Relaxed structures from a DFT study of SiCl3CH3 adsorbed on Ni(111)

They can include metastable forms and reference structures, such as a clean host or a free molecule. Learned potentials proposed many of the starting structures, and made any amorphous part.

A slab (CCl3H3Ni64Si, net moment 39.6 μB), relaxed in rev-vdW-DF2 with the first 32 atoms held:
72
Lattice="9.8909 0 0 -4.9455 8.5658 0 0 0 25" pbc="T T F"
Ni 0 0 6
Ni 2.473 0 6
Ni 4.946 0 6
Ni 7.418 0 6
Ni -1.236 2.141 6
Ni 1.236 2.141 6
Ni 3.709 2.141 6
Ni 6.182 2.141 6
Ni -2.473 4.283 6
Ni 0 4.283 6
Ni 2.473 4.283 6
Ni 4.946 4.283 6
Ni -3.709 6.424 6
Ni -1.236 6.424 6
Ni 1.236 6.424 6
Ni 3.709 6.424 6
Ni 0 1.428 8.019
Ni 2.473 1.428 8.019
Ni 4.946 1.428 8.019
Ni 7.418 1.428 8.019
Ni -1.236 3.569 8.019
Ni 1.236 3.569 8.019
Ni 3.709 3.569 8.019
Ni 6.182 3.569 8.019
Ni -2.473 5.71 8.019
Ni 0 5.71 8.019
Ni 2.473 5.71 8.019
Ni 4.946 5.71 8.019
Ni -3.709 7.852 8.019
Ni -1.236 7.852 8.019
Ni 1.236 7.852 8.019
Ni 3.709 7.852 8.019
Ni 1.24 0.715 10.037
Ni 3.713 0.711 10.03
Ni 6.186 0.712 10.033
Ni 8.659 0.712 10.03
Ni 2.473 2.849 10.038
Ni 0.008 2.854 10.049
Ni 4.949 2.853 10.03
Ni 7.423 2.853 10.03
Ni -1.231 4.992 10.034
Ni 1.237 4.993 10.034
Ni 3.714 4.994 10.026
Ni 6.186 4.995 10.03
Ni -2.471 7.135 10.028
Ni 0.004 7.136 10.03
Ni 2.477 7.136 10.031
Ni 4.95 7.135 10.029
Ni 3.721 2.138 12.024
Ni 6.185 2.139 12.031
Ni 8.649 2.135 12.025
Ni 2.483 4.285 12.015
Ni 4.949 4.281 12.027
Ni 7.416 4.28 12.025
Ni -3.706 6.421 12.03
Ni -1.235 6.428 12.022
Ni 1.242 6.428 12.026
Ni 3.713 6.421 12.028
Ni -2.463 8.556 12.02
Ni 0.006 8.564 12.031
Ni 2.475 8.562 12.031
Ni 4.943 8.556 12.022
Ni 1.244 2.134 12.07
Ni 0.002 4.289 12.054
H 3.134 4.573 14.602
Cl 1.324 1.708 14.918
Cl -0.237 4.642 15.057
C 2.927 4.409 15.674
Si 1.31 3.547 15.875
H 3.736 3.798 16.099
H 2.901 5.384 16.182
Cl 0.869 3.208 17.849

A slab (CCl3H3Ni64Si, net moment 39.6 μB), relaxed in rev-vdW-DF2 with the first 32 atoms held:
72
Lattice="9.8909 0 0 -4.9455 8.5658 0 0 0 25" pbc="T T F"
Ni 0 0 6
Ni 2.473 0 6
Ni 4.946 0 6
Ni 7.418 0 6
Ni -1.236 2.141 6
Ni 1.236 2.141 6
Ni 3.709 2.141 6
Ni 6.182 2.141 6
Ni -2.473 4.283 6
Ni 0 4.283 6
Ni 2.473 4.283 6
Ni 4.946 4.283 6
Ni -3.709 6.424 6
Ni -1.236 6.424 6
Ni 1.236 6.424 6
Ni 3.709 6.424 6
Ni 0 1.428 8.019
Ni 2.473 1.428 8.019
Ni 4.946 1.428 8.019
Ni 7.418 1.428 8.019
Ni -1.236 3.569 8.019
Ni 1.236 3.569 8.019
Ni 3.709 3.569 8.019
Ni 6.182 3.569 8.019
Ni -2.473 5.71 8.019
Ni 0 5.71 8.019
Ni 2.473 5.71 8.019
Ni 4.946 5.71 8.019
Ni -3.709 7.852 8.019
Ni -1.236 7.852 8.019
Ni 1.236 7.852 8.019
Ni 3.709 7.852 8.019
Ni 1.24 0.712 10.03
Ni 3.712 0.711 10.03
Ni 6.186 0.711 10.031
Ni 8.66 0.711 10.03
Ni 0.004 2.857 10.04
Ni 2.477 2.856 10.037
Ni 4.949 2.853 10.031
Ni 7.422 2.853 10.03
Ni -1.229 4.993 10.037
Ni 1.239 4.989 10.047
Ni 3.71 4.994 10.034
Ni 6.186 4.997 10.027
Ni -2.469 7.136 10.03
Ni 0.003 7.136 10.027
Ni 2.477 7.136 10.027
Ni 4.95 7.136 10.03
Ni 1.241 2.132 12.024
Ni 3.718 2.134 12.026
Ni 6.185 2.137 12.032
Ni 8.652 2.132 12.023
Ni 4.955 4.28 12.021
Ni 7.412 4.28 12.02
Ni -3.706 6.423 12.029
Ni -1.235 6.43 12.023
Ni 1.24 6.433 12.016
Ni 3.714 6.428 12.024
Ni -4.942 8.563 12.03
Ni -2.469 8.563 12.03
Ni 0.004 8.564 12.029
Ni 2.476 8.564 12.028
Ni -0.002 4.281 12.071
Ni 2.484 4.28 12.055
H 1.299 7.113 14.611
Cl -0.375 4.16 14.923
Cl 2.949 4.18 15.05
C 1.248 6.85 15.682
Si 1.253 5.017 15.877
H 0.325 7.273 16.106
H 2.118 7.286 16.195
Cl 1.171 4.461 17.849

A slab (CCl3H3Ni64Si, net moment 39.6 μB), relaxed in rev-vdW-DF2 with the first 32 atoms held:
72
Lattice="9.8909 0 0 -4.9455 8.5658 0 0 0 25" pbc="T T F"
Ni 0 0 6
Ni 2.473 0 6
Ni 4.946 0 6
Ni 7.418 0 6
Ni -1.236 2.141 6
Ni 1.236 2.141 6
Ni 3.709 2.141 6
Ni 6.182 2.141 6
Ni -2.473 4.283 6
Ni 0 4.283 6
Ni 2.473 4.283 6
Ni 4.946 4.283 6
Ni -3.709 6.424 6
Ni -1.236 6.424 6
Ni 1.236 6.424 6
Ni 3.709 6.424 6
Ni 0 1.428 8.019
Ni 2.473 1.428 8.019
Ni 4.946 1.428 8.019
Ni 7.418 1.428 8.019
Ni -1.236 3.569 8.019
Ni 1.236 3.569 8.019
Ni 3.709 3.569 8.019
Ni 6.182 3.569 8.019
Ni -2.473 5.71 8.019
Ni 0 5.71 8.019
Ni 2.473 5.71 8.019
Ni 4.946 5.71 8.019
Ni -3.709 7.852 8.019
Ni -1.236 7.852 8.019
Ni 1.236 7.852 8.019
Ni 3.709 7.852 8.019
Ni 1.241 0.711 10.029
Ni 3.713 0.711 10.03
Ni 6.186 0.711 10.03
Ni 8.658 0.711 10.03
Ni 0.004 2.853 10.03
Ni 2.477 2.852 10.026
Ni 4.949 2.853 10.03
Ni 7.422 2.853 10.033
Ni -1.233 4.994 10.03
Ni 1.239 4.998 10.035
Ni 3.714 4.999 10.037
Ni 6.186 4.994 10.03
Ni -2.469 7.138 10.028
Ni 0.007 7.135 10.035
Ni 2.477 7.132 10.048
Ni 4.946 7.135 10.036
Ni 0.006 0.006 12.022
Ni 2.477 -0.001 12.03
Ni 4.947 0.004 12.025
Ni 7.421 0.007 12.025
Ni -1.232 2.14 12.031
Ni 1.241 2.14 12.028
Ni 3.712 2.139 12.027
Ni 6.185 2.14 12.031
Ni -2.469 4.279 12.031
Ni -0.001 4.276 12.025
Ni 2.476 4.273 12.015
Ni 4.954 4.275 12.025
Ni -3.697 6.421 12.021
Ni -1.24 6.421 12.021
Ni 1.233 6.42 12.059
Ni 3.72 6.421 12.064
H 2.574 3.568 14.6
Cl 0.818 6.452 15.016
Cl 4.142 6.564 14.967
C 2.582 3.826 15.674
Si 2.52 5.657 15.878
H 3.502 3.426 16.125
H 1.709 3.361 16.154
Cl 2.533 6.202 17.855

A slab (CCl3H3Ni64Si, net moment 39.6 μB), relaxed in rev-vdW-DF2 with the first 32 atoms held:
72
Lattice="9.8909 0 0 -4.9455 8.5658 0 0 0 25" pbc="T T F"
Ni 0 0 6
Ni 2.473 0 6
Ni 4.946 0 6
Ni 7.418 0 6
Ni -1.236 2.141 6
Ni 1.236 2.141 6
Ni 3.709 2.141 6
Ni 6.182 2.141 6
Ni -2.473 4.283 6
Ni 0 4.283 6
Ni 2.473 4.283 6
Ni 4.946 4.283 6
Ni -3.709 6.424 6
Ni -1.236 6.424 6
Ni 1.236 6.424 6
Ni 3.709 6.424 6
Ni 0 1.428 8.019
Ni 2.473 1.428 8.019
Ni 4.946 1.428 8.019
Ni 7.418 1.428 8.019
Ni -1.236 3.569 8.019
Ni 1.236 3.569 8.019
Ni 3.709 3.569 8.019
Ni 6.182 3.569 8.019
Ni -2.473 5.71 8.019
Ni 0 5.71 8.019
Ni 2.473 5.71 8.019
Ni 4.946 5.71 8.019
Ni -3.709 7.852 8.019
Ni -1.236 7.852 8.019
Ni 1.236 7.852 8.019
Ni 3.709 7.852 8.019
Ni 1.239 0.712 10.033
Ni 3.713 0.712 10.03
Ni 6.187 0.714 10.034
Ni 8.658 0.712 10.03
Ni 0.003 2.853 10.03
Ni 2.476 2.854 10.031
Ni 4.952 2.85 10.035
Ni 7.419 2.856 10.049
Ni -1.235 4.992 10.037
Ni 1.24 4.995 10.029
Ni 3.712 4.995 10.027
Ni 6.19 4.993 10.037
Ni -2.469 7.136 10.03
Ni 0.006 7.135 10.027
Ni 2.476 7.136 10.029
Ni 4.949 7.136 10.03
Ni 2.475 -0.001 12.03
Ni -1.225 2.134 12.025
Ni 1.241 2.139 12.032
Ni 3.706 2.138 12.026
Ni 0.012 4.28 12.023
Ni 2.477 4.282 12.028
Ni 4.941 4.284 12.015
Ni -3.709 6.43 12.025
Ni -1.23 6.431 12.02
Ni 1.241 6.422 12.029
Ni 3.712 6.422 12.028
Ni -4.942 8.563 12.031
Ni -0.001 8.558 12.022
Ni 2.48 8.559 12.024
Ni 6.179 2.134 12.055
Ni -2.468 4.287 12.069
H 4.329 4.602 14.609
Cl -2.172 4.57 14.93
Cl 6.045 1.697 15.037
C 4.576 4.502 15.68
Si 6.162 3.581 15.874
H 4.667 5.507 16.116
H 3.761 3.96 16.181
Cl 6.678 3.365 17.847

A slab (CCl3H3Ni64Si, net moment 39.6 μB), relaxed in rev-vdW-DF2 with the first 32 atoms held:
72
Lattice="9.8909 0 0 -4.9455 8.5658 0 0 0 25" pbc="T T F"
Ni 0 0 6
Ni 2.473 0 6
Ni 4.946 0 6
Ni 7.418 0 6
Ni -1.236 2.141 6
Ni 1.236 2.141 6
Ni 3.709 2.141 6
Ni 6.182 2.141 6
Ni -2.473 4.283 6
Ni 0 4.283 6
Ni 2.473 4.283 6
Ni 4.946 4.283 6
Ni -3.709 6.424 6
Ni -1.236 6.424 6
Ni 1.236 6.424 6
Ni 3.709 6.424 6
Ni 0 1.428 8.019
Ni 2.473 1.428 8.019
Ni 4.946 1.428 8.019
Ni 7.418 1.428 8.019
Ni -1.236 3.569 8.019
Ni 1.236 3.569 8.019
Ni 3.709 3.569 8.019
Ni 6.182 3.569 8.019
Ni -2.473 5.71 8.019
Ni 0 5.71 8.019
Ni 2.473 5.71 8.019
Ni 4.946 5.71 8.019
Ni -3.709 7.852 8.019
Ni -1.236 7.852 8.019
Ni 1.236 7.852 8.019
Ni 3.709 7.852 8.019
Ni 1.24 0.712 10.031
Ni 3.713 0.712 10.033
Ni 6.186 0.712 10.031
Ni 8.658 0.713 10.032
Ni 0.003 2.854 10.038
Ni 2.477 2.853 10.031
Ni 4.949 2.853 10.031
Ni 7.423 2.854 10.039
Ni -1.232 4.993 10.038
Ni 1.239 4.994 10.032
Ni 3.713 4.995 10.03
Ni 6.187 4.994 10.032
Ni -2.469 7.136 10.031
Ni 0.004 7.136 10.031
Ni 2.478 7.136 10.03
Ni 4.948 7.136 10.029
Ni -1.233 2.135 12.041
Ni 1.245 2.137 12.027
Ni 3.713 2.139 12.031
Ni 6.181 2.137 12.027
Ni -2.473 4.284 12.041
Ni 0.008 4.284 12.04
Ni 2.481 4.28 12.025
Ni 4.945 4.28 12.026
Ni -3.707 6.426 12.025
Ni -1.233 6.428 12.027
Ni 1.241 6.426 12.025
Ni 3.713 6.422 12.03
Ni -4.939 8.561 12.025
Ni -2.468 8.564 12.031
Ni 0.003 8.564 12.031
Ni 2.474 8.561 12.025
Cl 8.687 1.643 15.205
Cl 0.469 4.529 15.212
Cl 7.025 4.535 15.219
Si -1.199 3.566 15.934
C -1.193 3.559 17.783
H -0.298 3.039 18.152
H 7.803 3.042 18.158
H -1.191 4.59 18.162
